Relaxed structures from a DFT study of an N vacancy near the interface of Si3N4 on the polar faces of Al0.25Ga0.75N

They can include metastable forms and reference structures, such as a clean host or a free molecule. Learned potentials proposed many of the starting structures, and made any amorphous part.

A periodic cell (Al40Ga110H42N291Si100, charge -1), relaxed in HSE06:
583
Lattice="11.0371 11.4701 0 -11.9201 11.4701 0 -0.3003 -0.2072 23.7841" pbc="T T T"
H -4.192 10.322 0.029
H 7.325 10.267 0.025
N -1.706 12.642 0.482
N 9.755 12.624 0.508
N 0.01 6.585 0.618
N -0.389 18.087 0.552
N -2.323 4.38 0.697
N -2.681 15.861 0.733
N -5.824 16.488 0.653
N 2.11 8.871 0.847
N -0.92 9.656 0.842
N -7.171 11.053 0.78
N 4.295 11.062 0.753
N -4.924 13.435 0.833
N 6.553 13.43 0.808
N 3.401 14.176 0.836
N 5.654 16.489 0.774
N -1.356 21.12 0.848
N 0.72 3.455 0.912
N -3.177 7.36 0.945
N -6.232 8.03 0.929
N 5.234 8.023 0.892
N -8.11 14.138 0.86
N 0.343 14.979 0.855
N -3.611 18.817 0.924
N 1.688 20.351 0.862
N 3.08 5.77 0.961
N -4.009 10.41 1.017
N 7.467 10.39 1.016
N -10.285 11.848 0.999
N 1.197 11.869 0.963
N 2.669 17.264 0.981
Ga -3.175 13.959 1.24
Al 9.248 10.931 1.339
Al -2.228 10.955 1.327
Ga 8.306 13.936 1.255
Ga -6.226 14.696 1.315
Ga -1.782 19.295 1.342
Al 0.396 1.621 1.412
Ga -0.546 4.828 1.437
Al 4.781 6.214 1.381
Ga 1.785 7.021 1.393
Ga -1.349 7.84 1.373
Al 0.835 10.171 1.424
Ga -5.385 11.738 1.43
Ga 6.095 11.718 1.408
Ga 2.924 12.353 1.429
Al -0.03 13.136 1.362
Ga 5.254 14.649 1.397
Ga -0.933 16.33 1.428
Ga -4.118 17.002 1.391
Ga 1.353 18.506 1.386
Al 0.396 21.625 1.447
Ga 2.572 4.056 1.468
Ga -3.645 5.561 1.46
Ga 6.98 8.593 1.538
Ga -7.575 9.315 1.511
Ga 3.896 9.306 1.474
Ga -8.556 12.333 1.461
Ga 2.153 15.552 1.474
Al 4.33 17.729 1.468
Ga -4.492 8.625 1.554
N -2.251 10.926 3.244
N 0.355 1.724 3.316
N -0.522 4.823 3.343
N 4.823 6.31 3.342
N -1.38 7.829 3.323
N 0.859 10.062 3.332
N 9.225 10.915 3.252
N -0.081 13.216 3.278
N -3.123 13.972 3.258
N 8.351 13.967 3.266
N -6.264 14.784 3.328
N -0.939 16.305 3.336
N -4.095 16.998 3.344
N -1.817 19.292 3.304
N 2.568 4.035 3.416
N -3.652 5.535 3.384
N 1.73 7.096 3.383
N 6.944 8.593 3.447
N -7.58 9.308 3.437
N 3.894 9.307 3.405
N -5.396 11.66 3.382
N 6.084 11.658 3.362
N -8.428 12.403 3.406
N 3.055 12.414 3.379
N 5.225 14.782 3.359
N 2.142 15.514 3.419
N 4.39 17.79 3.388
N 1.297 18.57 3.385
N 0.419 21.521 3.354
N -4.53 8.605 3.464
Al 3.049 5.81 3.905
Ga -0.934 9.639 3.938
Ga -10.229 11.892 3.938
Ga 1.247 11.906 3.909
Ga -1.824 12.705 3.943
Ga -4.931 13.483 3.902
Ga 6.555 13.465 3.923
Ga -2.72 15.749 3.938
Al -5.833 16.51 3.947
Al 2.604 17.289 3.928
Ga -1.376 21.095 3.942
Ga 0.804 3.498 3.981
Ga -2.282 4.268 3.969
Ga -0.034 6.59 4.004
Ga -3.153 7.332 3.992
Al -6.26 8.07 4.027
Al 5.21 8.052 3.992
Al 2.139 8.839 3.992
Ga -4.027 10.429 3.977
Ga 7.447 10.412 3.963
Ga -7.13 11.131 4.05
Ga 4.344 11.126 4.021
Ga 9.65 12.689 3.96
Ga -8.005 14.213 3.978
Ga 3.468 14.213 3.988
Ga 0.369 14.978 3.974
Al 5.648 16.514 3.983
Ga -0.47 18.067 4.004
Ga -3.595 18.783 3.963
Al 1.702 20.308 4.013
N 3 5.832 5.841
N -5.814 16.504 5.845
N -1.383 1.218 5.91
N 0.776 3.534 5.934
N -2.229 4.292 5.917
N -3.147 7.355 5.926
N -6.285 8.124 5.906
N 5.189 8.117 5.878
N -9.311 8.844 5.913
N 2.163 8.844 5.894
N -0.946 9.647 5.887
N 7.421 10.445 5.916
N -4.057 10.451 5.93
N -10.223 11.92 5.912
N 1.252 11.926 5.885
N -1.825 12.692 5.896
N -4.936 13.424 5.893
N 6.546 13.421 5.898
N -8.024 14.212 5.93
N 3.456 14.215 5.929
N 0.336 15.008 5.927
N -2.669 15.765 5.897
N 5.666 16.507 5.868
N 2.56 17.308 5.856
N -3.585 18.819 5.905
N -1.384 21.112 5.892
N -0.033 6.55 5.952
N -7.109 11.122 6.001
N 4.369 11.121 5.974
N -0.47 18.023 5.953
Ga -2.719 2.49 6.517
Ga 2.574 4.042 6.521
Al -0.494 4.792 6.529
Ga -3.606 5.553 6.505
Ga -6.705 6.316 6.521
Ga 4.774 6.307 6.501
Al 1.725 7.082 6.482
Ga -1.366 7.868 6.533
Ga -4.503 8.643 6.514
Ga 6.974 8.632 6.487
Al -7.583 9.361 6.536
Al 3.897 9.355 6.507
Ga 0.831 10.141 6.537
Ga -2.271 10.915 6.545
Ga 9.209 10.905 6.543
Al -5.373 11.685 6.535
Al 6.106 11.676 6.519
Ga 3.012 12.428 6.549
Ga -3.165 13.965 6.504
Ga -6.252 14.723 6.527
Ga 5.228 14.722 6.531
Ga 2.129 15.516 6.521
Al -0.94 16.266 6.52
Ga -4.051 17.018 6.486
Al 1.282 18.558 6.498
Ga -1.811 19.334 6.531
Ga 0.387 1.729 6.566
Ga -10.646 10.137 6.558
Ga -8.464 12.432 6.573
Ga -0.059 13.203 6.551
N -0.484 4.787 8.425
N -3.651 5.557 8.44
N 1.727 7.089 8.373
N 6.947 8.625 8.434
N -7.557 9.331 8.427
N 3.925 9.328 8.397
N -5.386 11.692 8.443
N 6.097 11.69 8.423
N -0.933 16.262 8.418
N -4.099 17.022 8.427
N 1.284 18.566 8.387
N 0.42 1.702 8.536
N -2.72 2.504 8.457
N 2.614 4.006 8.486
N -6.653 6.318 8.48
N 4.824 6.31 8.464
N -1.375 7.912 8.472
N -4.534 8.63 8.459
N -10.632 10.189 8.529
N 0.84 10.193 8.507
N -2.274 10.918 8.497
N 9.214 10.914 8.493
N -8.496 12.475 8.539
N 2.981 12.475 8.509
N -0.032 13.176 8.518
N -3.171 13.974 8.451
N -6.293 14.755 8.493
N 5.19 14.758 8.488
N 2.168 15.481 8.482
N -1.815 19.38 8.472
Ga -2.277 4.313 9.027
Ga -0.041 6.604 9.017
Ga -3.164 7.364 9.021
Al -6.257 8.093 9.035
Al 5.225 8.083 9.006
Ga 4.31 11.138 9.038
Ga -2.726 15.781 9.023
Al -5.817 16.502 9.05
Ga -0.483 18.073 9.025
Ga -3.607 18.827 9.002
Ga -1.387 1.236 9.105
Ga 0.85 3.517 9.139
Al -5.372 5.037 9.05
Ga 3.023 5.812 9.09
Ga -9.326 8.856 9.118
Ga 2.152 8.857 9.08
Ga -4.058 10.416 9.093
Ga 7.428 10.41 9.067
Ga -7.169 11.138 9.077
Al 1.272 11.931 9.142
Ga -1.839 12.711 9.103
Ga -4.945 13.475 9.098
Ga 6.54 13.473 9.082
Al -8.022 14.232 9.119
Al 3.454 14.231 9.094
Ga 0.397 14.99 9.123
Ga 2.578 17.287 9.092
Ga -0.927 9.696 9.181
Al -10.202 11.924 9.174
Ga -1.361 21.161 9.19
N -2.277 4.326 10.949
N -5.35 5.012 10.942
N -0.025 6.65 10.938
N -3.134 7.391 10.929
N -6.268 8.093 10.921
N 5.216 8.082 10.89
N -2.731 15.791 10.948
N -5.798 16.477 10.947
N -0.463 18.118 10.949
N -3.574 18.856 10.909
N -1.403 1.305 11.045
N 2.961 5.848 11.042
N 2.173 8.818 11.04
N 7.434 10.424 11.028
N -7.218 11.055 11.02
N 4.267 11.061 10.976
N -1.861 12.777 11.046
N -8.019 14.249 11.026
N 3.459 14.247 10.993
N 2.519 17.323 11.037
N 0.83 3.508 11.141
N -9.304 8.81 11.086
N -4.061 10.424 11.06
N -10.237 11.927 11.093
N 1.237 11.944 11.052
N -4.891 13.465 11.074
N 6.6 13.467 11.05
N 0.371 14.979 11.12
N -0.936 9.763 11.195
N -1.363 21.229 11.208
Ga -0.503 4.875 11.525
Ga 6.988 8.606 11.529
Al 3.928 9.277 11.54
Ga -0.961 16.344 11.525
Al -2.685 2.59 11.562
Ga -3.615 5.628 11.578
Ga -6.699 6.281 11.555
Ga 4.778 6.275 11.558
Al 1.66 7.088 11.646
Ga -1.378 7.908 11.611
Ga -4.496 8.603 11.568
Al -7.556 9.271 11.607
Ga -5.466 11.655 11.613
Ga 6.025 11.651 11.56
Al -0.094 13.19 11.628
Al -3.141 14.061 11.579
Ga 5.225 14.712 11.614
Ga -4.063 17.1 11.573
Ga -1.825 19.376 11.603
Al 0.357 1.719 11.652
Ga 9.137 11.037 11.74
Ga -8.454 12.445 11.724
Ga 3.025 12.443 11.683
Ga -6.256 14.715 11.657
Al 1.219 18.548 11.685
Ga 2.61 4.074 11.824
Ga 0.928 10.144 11.805
Ga -2.357 11.042 11.753
Ga 2.156 15.537 11.773
Ga -10.537 10.125 11.873
H 0.253 1.529 13.234
H -0.212 12.988 13.206
H -8.267 12.604 13.302
H 3.229 12.59 13.257
N -2.5 2.961 13.362
N -6.471 6.117 13.449
N 6.982 8.308 13.414
N 5.68 11.546 13.395
N -2.992 14.438 13.384
N -1.148 16.689 13.448
N -0.659 5.213 13.455
N -3.391 5.771 13.49
N 5.002 6.131 13.465
N 1.377 7.21 13.509
N -1.484 7.816 13.508
N -4.498 8.276 13.453
N 4.054 8.747 13.467
N -5.836 11.549 13.45
N -3.863 17.258 13.488
N -1.946 19.3 13.496
N -7.425 8.697 13.556
N 2.484 15.786 13.648
N 0.924 18.643 13.558
N 2.96 4.316 13.715
N 1.523 9.92 13.713
N 5.129 14.645 13.722
N -9.899 9.851 13.821
N -2.916 11.508 13.803
N 8.616 11.5 13.773
N -6.35 14.651 13.788
H 0.003 4.546 13.879
Si -2.305 4.577 13.916
H 4.272 9.678 13.855
H 6.092 14.931 13.928
H -0.487 16.024 13.879
Si -2.788 16.059 13.93
Si -3.082 7.412 14.01
Si -5.993 7.623 14.041
Si 5.485 7.66 13.983
H -7.226 9.629 13.951
H -5.374 14.9 13.983
Si -3.542 18.898 14
Si -0.201 6.851 14.128
Si -0.684 18.323 14.129
Si 2.353 8.45 14.198
Si 4.083 16.148 14.212
H 0.509 2.681 14.335
H 9.347 11.003 14.335
H -0.017 14.157 14.307
Si -7.366 16.172 14.286
Si 1.93 19.828 14.316
H -2.171 11.025 14.364
Si 6.992 11.234 14.438
Si 5.218 12.883 14.426
Si -4.528 11.224 14.499
Si -6.296 12.868 14.51
Si 8.444 13.218 14.546
Si -3.085 13.224 14.574
N 0.586 3.424 15.038
Si 0.835 10.692 15.007
N 0.081 14.907 14.999
Si -10.554 10.629 15.126
N 6.861 12.895 15.12
Si 1.7 15.423 15.114
Si 2.197 3.958 15.193
N -4.649 12.884 15.188
N 1.058 12.351 15.334
N -10.356 12.299 15.413
N -0.856 10.716 15.485
N -1.226 22.149 15.523
N -2.264 4.319 15.581
N -2.746 15.812 15.597
N 5.686 7.712 15.688
N -3.011 7.85 15.719
N 4.256 12.063 15.72
N 2.899 14.275 15.692
N -3.487 19.327 15.71
N -1.347 1.85 15.751
N -5.791 7.662 15.751
N 2.777 8.228 15.849
N -4.895 10.181 15.774
N 6.655 10.242 15.75
N -7.252 11.987 15.81
N -1.834 13.346 15.777
N -8.526 14.286 15.801
N -0.369 6.773 15.893
N 4.231 16.352 15.941
N -0.884 18.248 15.881
Si -0.848 3.47 16.02
N -8.678 8.049 16
Si -1.329 14.966 16.029
N -7.225 16.387 16.048
Si -0.55 12.324 16.139
Si 2.571 12.71 16.098
Si -0.069 0.825 16.15
H -2.435 5.108 16.186
Si -8.88 12.712 16.202
H -2.942 16.581 16.222
N 1.956 5.288 16.328
Si -4.442 8.593 16.288
Si 7.026 8.638 16.269
N 1.468 16.76 16.251
Si 4.325 8.073 16.555
N 1.238 10.117 16.613
Si -1.662 7.57 16.748
Si -7.112 7.941 16.737
Si 5.347 10.991 16.699
N -10.204 10.017 16.757
Si -6.207 10.866 16.777
Si 4.064 14.861 16.832
Si -2.181 19.021 16.779
H 5.98 13.628 16.9
H -5.526 13.593 17.004
Si -7.394 14.894 16.969
Si 0.012 17.232 17.017
Si 0.483 5.732 17.075
Si -0.389 10.217 17.09
Si 2.961 16.9 17.05
Si -0.824 21.663 17.143
Si 3.438 5.498 17.166
Si 2.559 9.401 17.24
N 4.283 9.722 17.155
N -7.244 9.581 17.362
N -0.456 4.194 17.487
Si -8.976 9.16 17.453
N -0.872 15.692 17.479
N 5.249 13.904 17.559
H -4.695 6.171 17.663
N -6.255 13.85 17.675
N -1.118 8.893 17.763
N -0.589 11.782 17.842
N -9.361 12.918 17.826
N 2.159 12.861 17.756
H -5.206 17.411 17.81
N -1.649 20.376 17.778
N -0.142 0.317 17.859
N 3.901 6.987 17.852
N 3.586 18.198 17.949
N -2.074 6.44 17.955
N -4.386 8.761 18.005
N 7.058 8.838 17.979
N -5.069 11.553 18.027
N 6.453 11.675 18.003
N 3.022 15.509 18.05
N -2.622 17.881 17.985
N 3.497 4.125 18.205
H 1.621 12.114 18.168
H -9.929 12.187 18.23
H 8.261 13.476 18.429
N 0.103 18.226 18.447
H -3.131 13.579 18.523
Si -3.578 6.026 18.609
N 0.639 6.622 18.58
Si -4.081 10.34 18.738
Si 7.398 10.418 18.706
Si -1.597 3.854 18.831
Si 2.2 14.232 18.788
Si -4.085 17.382 18.766
N -1.917 2.164 18.95
N 2.375 9.147 18.949
Si -9.25 14.263 18.888
Si -1.845 15.339 18.937
N -3.284 4.404 19.046
Si -6.002 12.656 19.035
Si 5.505 12.836 18.976
N -2.24 13.648 19.006
N -9.373 8.827 19.183
Si -1.414 17.969 19.237
Si -1.113 0.687 19.277
Si -0.932 6.454 19.27
Si 3.398 7.748 19.326
N -2.453 10.621 19.344
N 9.003 10.678 19.332
Si -1.529 12.12 19.294
N -3.536 15.832 19.272
Si 6.473 8.212 19.536
Si -1.296 9.248 19.471
Si -1.823 20.755 19.482
Si -4.97 8.125 19.573
Si 3.8 17.773 19.666
N -6.991 11.326 19.789
N 4.571 11.543 19.77
N 0.812 14.514 19.812
Si 1.119 18.733 19.786
N 1.218 2.926 19.863
N -0.844 4.865 19.977
N 4.83 8.339 19.985
N -8.075 13.735 19.995
N 3.306 13.845 20.011
N 4.941 16.419 20.034
N -0.996 16.454 19.952
Si 1.639 6.479 20.124
N -3.965 6.858 20.096
N -6.581 7.929 20.114
N 2.095 17.341 20.116
N -4.502 18.404 20.13
N -1.536 7.748 20.213
N -4.821 9.749 20.175
N 6.707 9.849 20.166
N 5.915 14.007 20.222
N -2.06 19.24 20.18
Si -4.433 4.11 20.262
Si 1.803 10.119 20.29
N 1.709 11.842 20.306
N -5.416 13.657 20.316
N 0.091 9.82 20.364
Si -9.763 10.026 20.437
N -9.795 11.746 20.371
Si -4.669 15.241 20.433
N -0.473 21.33 20.432
Si 0.749 4.452 20.541
N -6.145 16.124 20.486
Si 0.667 16.137 20.48
Si 4.873 9.982 20.61
Si -8.165 12.165 20.647
Si 3.329 12.269 20.643
Si 4.415 14.883 20.623
Si -6.711 9.714 20.658
Si -6.905 14.66 20.726
Si 1.101 1.521 20.948
H -0.272 10.592 20.938
Si 0.692 13.082 20.9
N -0.523 0.898 21.013
N -0.898 12.357 21.011
H -0.84 22.135 20.952
Si -2.78 7.368 21.338
Si -3.267 18.858 21.337
H 0.417 8.097 21.389
N 3.171 9.983 21.446
N 0.236 18.834 21.406
H -0.324 19.684 21.351
N -8.35 9.833 21.541
N 0.746 7.147 21.553
Si -4.213 10.081 21.779
Si 7.284 10.121 21.777
N -4.152 4.338 22.013
N -3.515 11.722 22.008
N 7.921 11.757 22.041
H -4.328 12.348 22.019
N -4.411 15.559 22.142
N -3.281 8.729 22.194
N 8.199 8.767 22.203
N 5.554 10.249 22.24
N 0.339 16.303 22.2
N -2.378 17.502 22.24
N 0.581 4.698 22.271
N -1.987 6.019 22.28
N -5.952 10.128 22.252
N -7.885 12.363 22.332
N 3.638 12.444 22.323
N -7.436 15.026 22.322
N 4.057 15.147 22.285
Si -1.69 1.214 22.401
N 1.613 2.215 22.447
N -1.44 2.96 22.433
H -6.012 6.161 22.418
H 5.65 6.233 22.432
H 7.114 12.298 22.365
Si -2.076 12.69 22.394
N 1.248 13.774 22.39
N -1.733 14.467 22.407
Si -6.099 16.226 22.477
Si -0.616 17.709 22.505
Si -0.243 6.158 22.614
Si -2.557 4.373 22.704
Si -7.438 10.793 22.811
Si 4.045 10.854 22.786
Si -2.875 15.831 22.75
Si 5.319 16.236 22.802
Si -8.527 13.836 22.924
Si 2.985 13.901 22.898
Si -0.037 14.813 22.914
Si 0.295 3.225 22.986
H 1.866 8.64 23.612
H -1.283 9.418 23.605
H 1.455 20.139 23.626
H -1.705 20.902 23.61
H -3.517 7.308 23.718
H -6.504 7.876 23.694
H 4.983 7.861 23.657
H -3.963 18.775 23.701
